Relaxed structures from a DFT study of interstitial N at the (113) twin boundary in C54 TiSi2

They can include metastable forms and reference structures, such as a clean host or a free molecule. Learned potentials proposed many of the starting structures, and made any amorphous part.

A bicrystal and its third vector (NSi96Ti48), relaxed in r2SCAN:
145
Lattice="9.5151 0 0.0045 3.6002 7.5218 0.0035 0.0134 0.0068 28.5705" pbc="T T T"
Si 4.846 6.027 0.622
Si 9.606 6.028 0.627
Si 2.331 2.709 0.799
Si 7.091 2.708 0.799
Si 7.169 7.118 0.986
Si 11.927 7.116 0.995
Ti 4.737 3.606 1.321
Ti 9.494 3.609 1.331
Ti 1.091 0.756 1.963
Ti 5.848 0.757 1.961
Si 2.352 4.863 2.134
Si 7.112 4.863 2.131
Si 3.526 1.893 2.765
Si 8.283 1.893 2.766
Si 4.792 5.922 3.018
Si 9.552 5.922 3.022
Si 5.928 3.07 3.509
Si 10.687 3.07 3.516
Ti 7.142 7.052 3.669
Ti 11.901 7.051 3.676
Ti 3.533 4.158 4.309
Ti 8.29 4.159 4.307
Si 1.131 0.716 4.499
Si 5.889 0.718 4.496
Si 5.932 5.318 5.126
Si 10.688 5.317 5.133
Si 3.576 1.811 5.273
Si 8.335 1.812 5.273
Si 3.597 6.425 5.846
Si 8.357 6.428 5.842
Ti 5.938 2.954 6.048
Ti 10.698 2.952 6.058
Ti 2.353 0.053 6.636
Ti 7.11 0.05 6.633
Si 3.54 4.113 6.856
Si 8.299 4.117 6.852
Si 4.709 1.201 7.42
Si 9.468 1.198 7.429
Si 5.976 5.213 7.618
Si 10.743 5.212 7.628
Si 2.402 2.316 8.185
Si 7.162 2.313 8.171
Ti 3.576 6.368 8.39
Ti 8.336 6.372 8.385
Ti 4.76 3.455 9.003
Ti 9.519 3.453 9.003
Si 2.327 0.002 9.18
Si 7.092 0.006 9.18
Si 2.354 4.62 9.819
Si 7.118 4.614 9.79
Si 4.787 1.088 9.931
Si 9.554 1.086 9.947
Si 4.8 5.724 10.523
Si 9.566 5.715 10.505
Ti 2.371 2.267 10.727
Ti 7.132 2.267 10.698
Ti 7.147 6.829 11.303
Ti 11.932 6.835 11.329
Si 9.501 3.446 11.576
Si 4.758 3.463 11.586
Si 1.19 0.478 12.115
Si 5.981 0.476 12.062
Si 7.221 4.405 12.366
Si 2.523 4.429 12.458
Si 3.741 1.527 12.639
Si 8.451 1.54 12.638
Ti 4.766 5.654 13.071
Ti 9.479 5.673 13.082
Si 7.013 6.749 13.745
Ti 5.977 2.566 13.793
Ti 10.718 2.627 13.776
Si 11.917 6.681 13.765
N 8.474 6.251 14.705
Si 3.572 1.53 14.911
Si 8.338 1.59 14.903
Si 5.943 4.799 15.114
Si 10.902 4.803 15.061
Si 5.942 0.284 15.293
Si 1.188 0.411 15.265
Ti 8.42 4.102 15.563
Ti 3.658 3.883 15.691
Ti 12.041 6.781 16.236
Ti 7.275 6.758 16.299
Si 6.037 2.666 16.446
Si 10.79 2.663 16.436
Si 4.833 5.635 17.093
Si 9.723 5.596 17.163
Si 3.574 1.619 17.33
Si 8.34 1.591 17.322
Si 2.443 4.468 17.832
Si 7.222 4.463 17.804
Ti 1.239 0.48 17.963
Ti 5.997 0.474 17.972
Ti 4.848 3.374 18.619
Ti 9.608 3.363 18.624
Si 7.254 6.806 18.84
Si 12.012 6.816 18.802
Si 2.45 2.21 19.445
Si 7.211 2.208 19.439
Si 4.814 5.721 19.591
Si 9.559 5.715 19.617
Si 4.787 1.099 20.157
Si 9.549 1.102 20.157
Ti 2.45 4.578 20.37
Ti 7.207 4.572 20.362
Ti 6.034 7.479 20.955
Ti 10.793 7.478 20.951
Si 4.849 3.413 21.164
Si 9.607 3.412 21.171
Si 3.678 6.333 21.738
Si 8.427 6.33 21.751
Si 2.404 2.316 21.939
Si 7.16 2.316 21.937
Si 5.981 5.216 22.491
Si 10.741 5.216 22.498
Ti 4.807 1.161 22.705
Ti 9.567 1.16 22.705
Ti 3.626 4.076 23.307
Ti 8.383 4.075 23.312
Si 6.057 7.523 23.499
Si 10.815 7.524 23.498
Si 6.026 2.911 24.119
Si 10.783 2.91 24.126
Si 3.6 6.444 24.256
Si 8.358 6.442 24.261
Si 3.58 1.808 24.832
Si 8.338 1.809 24.831
Ti 6.027 5.258 25.027
Ti 10.783 5.258 25.032
Ti 1.225 0.708 25.64
Ti 5.984 0.707 25.638
Si 3.642 4.07 25.88
Si 8.398 4.068 25.882
Si 7.179 7.066 26.425
Si 11.937 7.066 26.422
Si 5.874 3.117 26.782
Si 10.632 3.117 26.787
Si 4.669 5.995 26.931
Si 9.425 5.993 26.937
Ti 3.62 1.875 27.367
Ti 8.379 1.87 27.369
Si 1.213 0.92 28.072
Si 5.964 0.923 28.071
Ti 2.422 4.927 28.07
Ti 7.18 4.924 28.07

A bicrystal and its third vector (NSi48Ti24), relaxed in r2SCAN:
73
Lattice="4.7576 0 -0.0006 -1.1574 7.5218 0.0062 -0.0037 0.0228 28.6181" pbc="T T T"
Si 0.093 6.03 0.624
Si 2.334 2.712 0.8
Si 2.415 7.118 0.99
Ti -0.019 3.612 1.329
Ti 1.092 0.759 1.962
Si 2.353 4.866 2.134
Si 3.527 1.896 2.767
Si 0.037 5.925 3.019
Si 1.174 3.071 3.512
Ti 2.387 7.054 3.671
Ti 3.535 4.161 4.31
Si 1.133 0.719 4.499
Si 1.176 5.32 5.128
Si 3.577 1.814 5.274
Si 3.6 6.429 5.844
Ti 1.184 2.955 6.051
Ti 2.353 0.053 6.635
Si 3.541 4.118 6.855
Si -0.045 1.202 7.422
Si 1.22 5.213 7.618
Si 2.405 2.316 8.177
Ti 3.576 6.373 8.389
Ti 0.002 3.458 9.005
Si 1.176 7.528 9.188
Si 2.352 4.619 9.803
Si 0.035 1.088 9.93
Si 0.046 5.721 10.509
Ti 2.383 2.265 10.708
Ti 2.402 6.839 11.313
Si -0.006 3.454 11.587
Si 1.205 0.497 12.077
Si 2.481 4.405 12.374
Si 3.71 1.539 12.658
Ti -0.05 5.682 13.097
Ti 1.198 2.593 13.807
Si 2.257 6.773 13.752
N 3.707 6.298 14.726
Si 3.59 1.639 14.926
Si 1.243 4.783 15.14
Si 1.149 0.32 15.311
Ti 3.631 4.101 15.639
Ti 2.459 6.798 16.304
Si 1.236 2.68 16.488
Si 0.141 5.624 17.221
Si 3.537 1.639 17.368
Si 2.408 4.507 17.856
Ti 1.206 0.51 18.005
Ti 0.055 3.401 18.67
Si 2.464 6.849 18.876
Si 2.416 2.243 19.489
Si 0.01 5.751 19.67
Si 0 1.134 20.2
Ti 2.418 4.609 20.413
Ti 1.243 7.517 21.003
Si 0.062 3.447 21.214
Si 3.636 6.366 21.802
Si 2.371 2.353 21.985
Si 1.191 5.253 22.541
Ti 0.021 1.196 22.752
Ti 3.595 4.11 23.356
Si 2.428 0.036 23.54
Si 1.24 2.945 24.17
Si 3.571 6.476 24.311
Si 3.55 1.844 24.88
Ti 1.239 5.293 25.078
Ti 1.195 0.742 25.687
Si 3.612 4.103 25.93
Si 2.391 7.101 26.471
Si 1.09 3.15 26.825
Si -0.121 6.027 26.981
Ti 3.595 1.907 27.418
Si 1.186 0.952 28.119
Ti 2.392 4.958 28.119
